Relaxed surfaces of Au2TlBi2 (C2/m)

Miller indices refer to the conventional cell with roughly a = 12.4 Å, b = 4.8 Å, c = 5.2 Å, beta = 110.9°. A slab's termination, or an adsorbate's site, needn't be the most stable one. Unless it was free, the lattice is the bulk crystal's, which may come from another functional.

A (20-1) slab (8 Au, 8 Bi and 4 Tl atoms), relaxed in RPBE with the first 11 atoms held:
20
Lattice="7.0507 0 0 -3.1532 8.8875 0 0 0 23.9949" pbc="T T F"
Tl 3.77 8.734 6.316
Bi 2.387 5.635 7.124
Bi 4.045 1.597 7.161
Au 0.513 7.765 7.874
Au 1.749 2.969 8.088
Au -0.161 5.096 8.537
Au 1.323 0.282 8.851
Bi 4.495 6.399 9.318
Bi 6.155 2.377 9.351
Tl 1.697 8.107 10.627
Tl 2.971 3.555 10.868
Bi 1.66 0.423 12.142
Bi 0.17 5.215 12.175
Au -0.525 2.435 12.685
Au -2.199 6.593 12.955
Au 2.884 8.621 13.43
Au 4.23 3.907 13.588
Bi 3.79 1.203 14.322
Bi 2.288 5.939 14.368
Tl 0.906 2.867 15.244

A (20-1) slab (16 Au, 16 Bi and 8 Tl atoms), relaxed in r2SCAN+rVV10:
40
Lattice="6.8266 0 0 -3.0843 8.6434 0 0 0 32.6751" pbc="T T F"
Tl -3.02 8.592 7.545
Bi 3.98 1.565 8.221
Bi 2.411 5.553 8.226
Au 0.644 7.586 9.097
Au 1.879 3.012 9.309
Au -0.012 4.999 9.814
Au 1.492 0.367 9.983
Bi -0.778 2.28 10.403
Bi 4.432 6.319 10.421
Tl 1.846 8.019 11.756
Tl 3.268 3.535 11.924
Bi 1.866 0.57 12.909
Bi 0.347 5.082 12.86
Au -0.178 2.423 13.569
Au -1.82 6.592 13.749
Au 3.065 8.473 14.441
Au 4.564 3.982 14.551
Bi 2.412 5.788 15.119
Bi 3.904 1.327 15.162
Tl 1.061 2.881 16.249
Tl -0.476 7.071 16.426
Bi 3.506 8.625 17.513
Bi 4.999 4.165 17.556
Au 2.846 5.97 18.124
Au 4.346 1.479 18.235
Au 2.405 3.36 18.926
Au 0.762 7.529 19.106
Bi 1.802 0.739 19.766
Bi 0.237 4.87 19.815
Tl 4.142 6.417 20.751
Tl 5.565 1.934 20.919
Bi 2.979 3.634 22.254
Bi 1.362 7.673 22.272
Au 2.177 0.942 22.692
Au 0.597 4.953 22.861
Au -1.295 6.94 23.366
Au -0.06 2.367 23.578
Bi 4.999 4.399 24.449
Bi 3.431 8.387 24.454
Tl 3.604 1.36 25.13

A (20-1) slab (8 Au, 8 Bi and 4 Tl atoms), relaxed in r2SCAN+rVV10 with the first 10 atoms held:
20
Lattice="4.5886 0 0 2.2943 6.4295 0 0 0 31.513" pbc="T T F"
Bi 4.589 4.216 11.784
Au 2.294 2.764 12.506
Au 4.589 1.424 13.291
Bi 4.589 6.402 14.013
Tl 2.294 4.189 15.175
Bi 4.589 1.975 16.338
Au 2.294 0.523 17.06
Au 2.294 5.613 17.845
Bi 4.589 4.161 18.567
Tl 2.294 1.948 19.729
Bi 4.589 6.392 7.132
Au 2.294 5.135 8.082
Au 4.589 3.766 8.753
Bi 2.294 2.169 9.247
Tl 4.589 0.145 10.636
Bi 2.294 6.212 21.074
Au 4.589 4.571 21.526
Au 2.294 3.23 22.379
Bi 4.589 1.954 23.34
Tl 4.589 5.932 24.036

A (40-1) slab (12 Au, 12 Bi and 6 Tl atoms), relaxed in r2SCAN+rVV10:
30
Lattice="4.5886 0 0 2.2943 9.7935 0 0 0 29.4795" pbc="T T F"
Bi 4.59 7.51 7.049
Bi 2.294 2.897 7.278
Tl 4.589 0.253 7.473
Au 2.296 6.008 7.519
Au 4.59 4.48 7.639
Au 2.292 1.561 9.846
Bi 4.587 8.249 10.033
Bi 4.585 3.183 10.236
Au 4.586 0.064 10.425
Tl 2.29 5.775 10.491
Tl 2.293 1.611 12.961
Bi 4.586 4.185 13.305
Au 4.587 7.33 13.345
Bi 2.292 8.903 13.261
Au 2.292 5.8 13.449
Au 4.591 3.074 16.031
Au 2.296 1.544 16.135
Bi 2.297 4.689 16.174
Bi 2.297 9.764 16.219
Tl 4.59 7.263 16.518
Tl 4.593 3.098 18.989
Au 2.297 8.81 19.054
Bi 2.298 5.691 19.244
Bi 2.296 0.625 19.446
Au 4.591 7.312 19.634
Au 2.293 4.394 21.84
Au 4.587 2.865 21.961
Tl 2.294 8.62 22.007
Bi 4.588 5.976 22.201
Bi 2.293 1.363 22.431

A (100) slab (12 Au, 12 Bi and 6 Tl atoms), relaxed in r2SCAN+rVV10:
30
Lattice="4.5886 0 0 0 10.1506 0 0 0 31.7664" pbc="T T F"
Tl 0 9.566 7.671
Bi 2.294 1.966 8.392
Bi 2.294 6.96 8.998
Au 0 2.971 9.604
Au 2.294 9.739 9.951
Au 2.294 4.328 10.338
Au 0 8.051 10.354
Bi 0 0.652 11.39
Bi 0 5.489 11.476
Tl 2.294 7.956 12.78
Tl 2.294 2.604 12.992
Bi 0 4.759 14.543
Bi 0 9.972 14.571
Au 2.294 6.133 15.362
Au 2.294 1.057 15.611
Au 0 7.46 16.155
Au 0 2.383 16.404
Bi 2.294 3.757 17.223
Bi 2.294 8.695 17.196
Tl 0 5.912 18.775
Tl 0 0.561 18.986
Bi 2.294 3.028 20.29
Bi 2.294 7.865 20.376
Au 2.294 0.466 21.412
Au 0 4.188 21.428
Au 0 8.929 21.816
Au 2.294 5.545 22.162
Bi 0 1.556 22.769
Bi 0 6.55 23.374
Tl 2.294 9.101 24.096

A (310) slab (12 Au, 12 Bi and 6 Tl atoms), relaxed in r2SCAN+rVV10:
30
Lattice="5.0753 0 0 -2.2365 8.9807 0 0 0 31.327" pbc="T T F"
Bi 0.012 3.259 8.104
Bi -0.377 8.339 8.146
Tl 2.457 5.648 8.374
Au 2.477 2.116 8.494
Au 4.631 0.587 9.216
Au 0.988 7.376 10.346
Bi -0.202 4.803 10.819
Tl 2.754 2.082 11.413
Bi -1.537 8.315 11.554
Au 2.384 5.81 12.192
Au 0.934 3.629 13.135
Bi -0.246 1.215 13.969
Tl 0.622 7.395 14.11
Bi 3.595 4.717 14.484
Au 2.306 2.337 15.215
Au -1.102 8.968 16.111
Bi 2.686 6.589 16.843
Tl 0.582 3.911 17.217
Bi 3.687 1.11 17.358
Au 0.271 7.677 18.192
Au -1.179 5.496 19.135
Bi 2.741 2.99 19.773
Tl 0.687 0.243 19.914
Bi 1.406 6.503 20.508
Au 0.217 3.929 20.981
Au 3.886 1.738 22.111
Au 0.964 0.209 22.833
Tl -1.252 5.658 22.952
Bi 1.582 2.966 23.181
Bi 1.193 8.047 23.223
